Relaxed structures: P6/mmm MgB2(0001) on P-6m2 InSe(0001)

7 cells of MgB2(0001) on 4 of InSe(0001), with [1-540] along [11-20]; the film is strained by −0.8% and −0.8% in the plane and +0.2% along its normal. The learned potential PET-MAD placed the film on the substrate, for up to three pairs of terminations. DFT then relaxed up to 6 Å on each side of the interface, with the rest of the substrate held and the rest of the film rigid, and the same atoms of each slab alone.

The interface (56 B, 32 In, 28 Mg and 32 Se atoms), relaxed in r2SCAN+rVV10:
148
Lattice="8.0519 0 0 -4.026 6.9732 0 0 0 60.48" pbc="T T F"
Se 0.005 0.007 7.924
Se 4.031 0.007 7.924
Se -2.008 3.493 7.924
Se 2.018 3.493 7.924
In 0.005 2.331 9.195
In 4.031 2.331 9.195
In -2.008 5.817 9.195
In 2.018 5.817 9.195
In 0 2.324 11.985
In 4.026 2.324 11.985
In -2.013 5.811 11.985
In 2.013 5.811 11.985
Se 0 0 13.252
Se 4.026 0 13.252
Se -2.013 3.487 13.252
Se 2.013 3.487 13.252
Se 2.013 1.162 16.374
Se 6.039 1.162 16.374
Se 0 4.649 16.374
Se 4.026 4.649 16.374
In 0 0 17.642
In 4.026 0 17.642
In -2.013 3.487 17.642
In 2.013 3.487 17.642
In 0 0 20.43
In 4.026 0 20.43
In -2.013 3.487 20.43
In 2.013 3.487 20.43
Se 2.013 1.162 21.698
Se 6.039 1.162 21.698
Se 0 4.649 21.698
Se 4.026 4.649 21.698
Se 0 0 24.82
Se 4.026 0 24.82
Se -2.013 3.487 24.82
Se 2.013 3.487 24.82
In 0 2.324 26.087
In 4.026 2.324 26.087
In -2.013 5.811 26.087
In 2.013 5.811 26.087
In 0 2.324 28.875
In 4.026 2.324 28.875
In -2.013 5.811 28.875
In 2.013 5.811 28.875
Se 0 0 30.143
Se 4.026 0 30.143
Se -2.013 3.487 30.143
Se 2.013 3.487 30.143
Se 2.013 1.162 33.265
Se 6.039 1.162 33.265
Se 0 4.649 33.265
Se 4.026 4.649 33.265
In 4.027 0.015 34.57
In 1.998 3.486 34.574
In 6.034 3.492 34.571
In 4.027 6.964 34.573
In -0.043 2.357 36.718
In 3.997 2.488 36.738
In -1.982 5.893 36.712
In 2 5.899 36.657
Se 5.771 1.1 38.625
Se 0.298 4.522 38.646
Se 4.067 4.989 38.639
Se 2.027 1.191 38.672
Mg 2.027 5.819 40.462
Mg 3.784 0.838 40.569
Mg 1.428 2.865 40.577
Mg -3.164 6.792 40.577
Mg 6.648 1.851 40.78
Mg 4.334 3.794 40.765
Mg -0.883 4.83 40.769
B 7.194 0.142 42.249
B 5.478 0.499 42.278
B 2.017 1.158 42.279
B 0.326 1.507 42.256
B 4.885 2.133 42.286
B 3.167 2.492 42.257
B -0.265 3.158 42.29
B -1.997 3.503 42.293
B 2.577 4.154 42.257
B 0.892 4.509 42.287
B -2.598 5.155 42.285
B 3.745 5.502 42.282
B 0.304 6.148 42.256
B -1.423 6.513 42.255
Mg 3.748 0.833 44.044
Mg 6.63 1.828 44.047
Mg 1.451 2.831 44.042
Mg 4.317 3.823 44.047
Mg -0.851 4.828 44.047
Mg 2.024 5.818 44.04
Mg -3.155 6.817 44.043
B 7.2 0.173 45.769
B 5.474 0.505 45.769
B 2.024 1.169 45.769
B 0.298 1.502 45.769
B 4.899 2.166 45.769
B 3.174 2.498 45.769
B -0.277 3.162 45.769
B -2.002 3.494 45.769
B 2.599 4.158 45.769
B 0.873 4.49 45.769
B -2.578 5.154 45.769
B 3.749 5.486 45.769
B 0.298 6.15 45.769
B -1.427 6.482 45.769
Mg 3.749 0.837 47.519
Mg 6.625 1.834 47.519
Mg 1.448 2.83 47.519
Mg 4.324 3.826 47.519
Mg -0.852 4.822 47.519
Mg 2.024 5.818 47.519
Mg -3.153 6.814 47.519
B 7.202 0.171 49.228
B 5.476 0.505 49.226
B 2.025 1.167 49.228
B 0.3 1.501 49.226
B 4.901 2.163 49.228
B 3.176 2.497 49.226
B -0.275 3.159 49.228
B -2 3.493 49.226
B 2.6 4.156 49.228
B 0.875 4.489 49.226
B -2.576 5.152 49.228
B 3.751 5.485 49.226
B 0.3 6.148 49.228
B -1.425 6.482 49.226
Mg 3.748 0.843 50.975
Mg 6.623 1.839 50.975
Mg 1.447 2.835 50.975
Mg 4.323 3.831 50.975
Mg -0.853 4.827 50.975
Mg 2.022 5.823 50.975
Mg -3.154 6.82 50.975
B 7.203 0.182 52.651
B 5.477 0.514 52.655
B 2.027 1.178 52.651
B 0.301 1.51 52.655
B 4.902 2.175 52.651
B 3.177 2.506 52.655
B -0.274 3.171 52.651
B -2 3.503 52.655
B 2.602 4.167 52.651
B 0.876 4.499 52.655
B -2.574 5.163 52.651
B 3.752 5.495 52.655
B 0.301 6.159 52.651
B -1.425 6.491 52.655

The strained slab of P6/mmm MgB2(0001) alone (56 B and 28 Mg atoms), relaxed in r2SCAN+rVV10:
84
Lattice="8.0519 0 0 -4.026 6.9732 0 0 0 25.6" pbc="T T F"
Mg 3.75 0.841 6.692
Mg 6.626 1.837 6.692
Mg 1.45 2.833 6.692
Mg 4.325 3.829 6.692
Mg -0.851 4.826 6.692
Mg 2.025 5.822 6.692
Mg -3.151 6.818 6.692
B 7.183 0.157 8.394
B 5.494 0.529 8.394
B 2.007 1.153 8.394
B 0.318 1.525 8.394
B 4.883 2.15 8.394
B 3.193 2.521 8.394
B -0.293 3.146 8.394
B -1.983 3.517 8.394
B 2.582 4.142 8.394
B 0.892 4.513 8.394
B -2.594 5.138 8.393
B 3.768 5.51 8.394
B 0.282 6.134 8.394
B -1.408 6.505 8.393
Mg 3.75 0.841 10.175
Mg 6.626 1.837 10.175
Mg 1.449 2.833 10.175
Mg 4.325 3.83 10.175
Mg -0.851 4.826 10.175
Mg 2.024 5.822 10.175
Mg -3.152 6.818 10.175
B 7.201 0.177 11.908
B 5.475 0.509 11.908
B 2.024 1.173 11.908
B 0.299 1.505 11.908
B 4.9 2.169 11.908
B 3.175 2.501 11.908
B -0.276 3.165 11.908
B -2.002 3.498 11.908
B 2.6 4.162 11.908
B 0.874 4.494 11.908
B -2.577 5.158 11.908
B 3.75 5.49 11.908
B 0.299 6.154 11.908
B -1.426 6.486 11.908
Mg 3.75 0.841 13.658
Mg 6.625 1.837 13.658
Mg 1.449 2.833 13.658
Mg 4.325 3.83 13.658
Mg -0.851 4.826 13.658
Mg 2.024 5.822 13.658
Mg -3.152 6.818 13.658
B 7.202 0.174 15.367
B 5.477 0.508 15.365
B 2.026 1.171 15.367
B 0.301 1.504 15.365
B 4.902 2.167 15.367
B 3.177 2.5 15.365
B -0.274 3.163 15.367
B -2 3.497 15.365
B 2.601 4.159 15.367
B 0.876 4.493 15.365
B -2.575 5.155 15.367
B 3.752 5.489 15.365
B 0.301 6.151 15.367
B -1.424 6.485 15.365
Mg 3.749 0.846 17.114
Mg 6.624 1.842 17.114
Mg 1.448 2.839 17.114
Mg 4.324 3.835 17.114
Mg -0.853 4.831 17.114
Mg 2.023 5.827 17.114
Mg -3.153 6.823 17.114
B 7.204 0.186 18.79
B 5.478 0.518 18.794
B 2.028 1.182 18.79
B 0.302 1.514 18.794
B 4.903 2.178 18.79
B 3.177 2.51 18.794
B -0.273 3.174 18.79
B -1.999 3.506 18.794
B 2.603 4.171 18.79
B 0.877 4.502 18.794
B -2.573 5.167 18.79
B 3.752 5.499 18.794
B 0.302 6.163 18.79
B -1.424 6.495 18.794

The interface (56 B, 32 In, 28 Mg and 32 Se atoms), relaxed in r2SCAN+rVV10:
148
Lattice="8.0519 0 0 -4.026 6.9732 0 0 0 60.48" pbc="T T F"
Se 0.005 0.007 7.444
Se 4.031 0.007 7.444
Se -2.008 3.493 7.444
Se 2.018 3.493 7.444
In 0.005 2.331 8.715
In 4.031 2.331 8.715
In -2.008 5.817 8.715
In 2.018 5.817 8.715
In 0 2.324 11.505
In 4.026 2.324 11.505
In -2.013 5.811 11.505
In 2.013 5.811 11.505
Se 0 0 12.773
Se 4.026 0 12.773
Se -2.013 3.487 12.773
Se 2.013 3.487 12.773
Se 2.013 1.162 15.894
Se 6.039 1.162 15.894
Se 0 4.649 15.894
Se 4.026 4.649 15.894
In 0 0 17.162
In 4.026 0 17.162
In -2.013 3.487 17.162
In 2.013 3.487 17.162
In 0 0 19.95
In 4.026 0 19.95
In -2.013 3.487 19.95
In 2.013 3.487 19.95
Se 2.013 1.162 21.218
Se 6.039 1.162 21.218
Se 0 4.649 21.218
Se 4.026 4.649 21.218
Se 0 0 24.34
Se 4.026 0 24.34
Se -2.013 3.487 24.34
Se 2.013 3.487 24.34
In 0 2.324 25.608
In 4.026 2.324 25.608
In -2.013 5.811 25.608
In 2.013 5.811 25.608
In 0 2.324 28.396
In 4.026 2.324 28.396
In -2.013 5.811 28.396
In 2.013 5.811 28.396
Se 0 0 29.663
Se 4.026 0 29.663
Se -2.013 3.487 29.663
Se 2.013 3.487 29.663
Se 2.013 1.162 32.785
Se 6.039 1.162 32.785
Se 0 4.649 32.785
Se 4.026 4.649 32.785
In -0.001 0.001 34.044
In 4.023 0.001 34.044
In 2.011 3.487 34.045
In 6.038 3.487 34.044
In 4.023 0.002 36.827
In 8.047 0.002 36.827
In -2.013 3.488 36.83
In 2.012 3.489 36.829
Se 2.01 1.162 38.091
Se 6.035 1.161 38.088
Se 0.003 4.651 38.089
Se 4.026 4.653 38.088
B 7.088 0.178 41.305
B 5.306 0.489 41.296
B 1.906 1.177 41.285
B 0.131 1.488 41.309
B 4.775 2.181 41.3
B 3.018 2.491 41.311
B -0.401 3.162 41.306
B 5.893 3.477 41.302
B 2.479 4.162 41.308
B 0.719 4.473 41.291
B -2.685 5.163 41.301
B 3.586 5.479 41.299
B 0.178 6.164 41.306
B -1.583 6.462 41.306
Mg 3.612 0.836 43.028
Mg 6.486 1.832 43.027
Mg 1.31 2.828 43.031
Mg 4.186 3.821 43.026
Mg -0.992 4.819 43.026
Mg 1.884 5.816 43.03
Mg -3.291 6.81 43.03
B 7.044 0.148 44.812
B 5.354 0.529 44.811
B 1.867 1.143 44.806
B 0.176 1.523 44.812
B 4.743 2.141 44.816
B 3.054 2.521 44.815
B -0.435 3.134 44.816
B 5.929 3.515 44.819
B 2.443 4.132 44.814
B 0.753 4.51 44.81
B -2.733 5.126 44.813
B 3.628 5.508 44.811
B 0.14 6.123 44.812
B -1.546 6.503 44.81
Mg 3.611 0.835 46.586
Mg 6.486 1.831 46.586
Mg 1.31 2.827 46.586
Mg 4.186 3.823 46.586
Mg -0.991 4.82 46.586
Mg 1.885 5.816 46.586
Mg -3.291 6.812 46.586
B 7.061 0.171 48.336
B 5.336 0.503 48.336
B 1.885 1.167 48.336
B 0.16 1.499 48.336
B 4.761 2.163 48.336
B 3.036 2.495 48.336
B -0.415 3.159 48.336
B 5.911 3.491 48.336
B 2.46 4.156 48.336
B 0.735 4.488 48.336
B -2.716 5.152 48.336
B 3.611 5.484 48.336
B 0.16 6.148 48.336
B -1.566 6.48 48.336
Mg 3.61 0.838 50.028
Mg 6.486 1.834 50.028
Mg 1.31 2.831 50.028
Mg 4.185 3.827 50.028
Mg -0.991 4.823 50.028
Mg 1.885 5.819 50.028
Mg -3.292 6.815 50.028
B 7.062 0.171 51.767
B 5.337 0.504 51.768
B 1.886 1.168 51.767
B 0.16 1.5 51.768
B 4.762 2.164 51.767
B 3.036 2.497 51.768
B -0.415 3.16 51.767
B 5.912 3.493 51.768
B 2.461 4.156 51.767
B 0.735 4.489 51.768
B -2.715 5.152 51.767
B 3.611 5.485 51.768
B 0.16 6.148 51.767
B -1.565 6.481 51.768
Mg 3.612 0.837 53.436
Mg 6.488 1.833 53.436
Mg 1.311 2.829 53.436
Mg 4.187 3.825 53.436
Mg -0.989 4.822 53.436
Mg 1.886 5.818 53.436
Mg -3.29 6.814 53.436

The strained slab of P6/mmm MgB2(0001) alone (56 B and 28 Mg atoms), relaxed in r2SCAN+rVV10:
84
Lattice="8.0519 0 0 -4.026 6.9732 0 0 0 25.6" pbc="T T F"
B -0.903 2.659 6.591
B 1.117 4.896 6.63
B 3.569 5.487 6.749
B 1.925 1.182 6.84
B 0.199 1.463 6.816
B 4.869 2.118 6.769
B 2.993 2.483 6.754
B 5.769 3.509 6.773
B 2.554 4.151 6.757
B -2.708 5.19 6.785
B 0.109 6.16 6.826
B -1.606 6.47 6.846
B 7.046 0.317 6.857
B 5.306 0.392 6.87
Mg 1.304 2.857 8.478
Mg 4.174 3.822 8.54
Mg -1.006 4.785 8.471
Mg -3.29 6.827 8.544
Mg 3.592 0.821 8.55
Mg 6.455 1.818 8.713
Mg 1.902 5.828 8.677
B 1.855 1.147 10.338
B 0.181 1.522 10.348
B 3.038 2.519 10.334
B -0.435 3.144 10.32
B 5.917 3.521 10.341
B 2.433 4.126 10.338
B 0.738 4.503 10.319
B -2.739 5.126 10.335
B 3.625 5.497 10.346
B 0.119 6.12 10.345
B -1.556 6.495 10.338
B 7.046 0.147 10.36
B 5.33 0.521 10.361
B 4.726 2.147 10.352
Mg 3.6 0.833 12.112
Mg 6.476 1.83 12.112
Mg 1.3 2.826 12.112
Mg 4.176 3.822 12.112
Mg -1.001 4.818 12.112
Mg 1.875 5.814 12.112
Mg -3.301 6.811 12.112
B 7.051 0.169 13.862
B 5.326 0.501 13.862
B 1.875 1.166 13.862
B 0.15 1.498 13.862
B 4.751 2.162 13.862
B 3.025 2.494 13.862
B -0.426 3.158 13.862
B 5.901 3.49 13.862
B 2.45 4.154 13.862
B 0.725 4.486 13.862
B -2.726 5.15 13.862
B 3.6 5.482 13.862
B 0.149 6.146 13.862
B -1.576 6.479 13.862
Mg 3.6 0.837 15.554
Mg 6.475 1.833 15.554
Mg 1.299 2.829 15.554
Mg 4.175 3.825 15.554
Mg -1.001 4.821 15.554
Mg 1.874 5.818 15.554
Mg -3.302 6.814 15.554
B 7.052 0.17 17.293
B 5.326 0.503 17.294
B 1.876 1.166 17.293
B 0.15 1.499 17.294
B 4.751 2.162 17.293
B 3.026 2.495 17.294
B -0.425 3.158 17.293
B 5.901 3.491 17.294
B 2.451 4.155 17.293
B 0.725 4.487 17.294
B -2.725 5.151 17.293
B 3.601 5.484 17.294
B 0.15 6.147 17.293
B -1.575 6.48 17.294
Mg 3.601 0.835 18.962
Mg 6.477 1.832 18.962
Mg 1.301 2.828 18.962
Mg 4.177 3.824 18.962
Mg -1 4.82 18.962
Mg 1.876 5.816 18.962
Mg -3.3 6.812 18.962
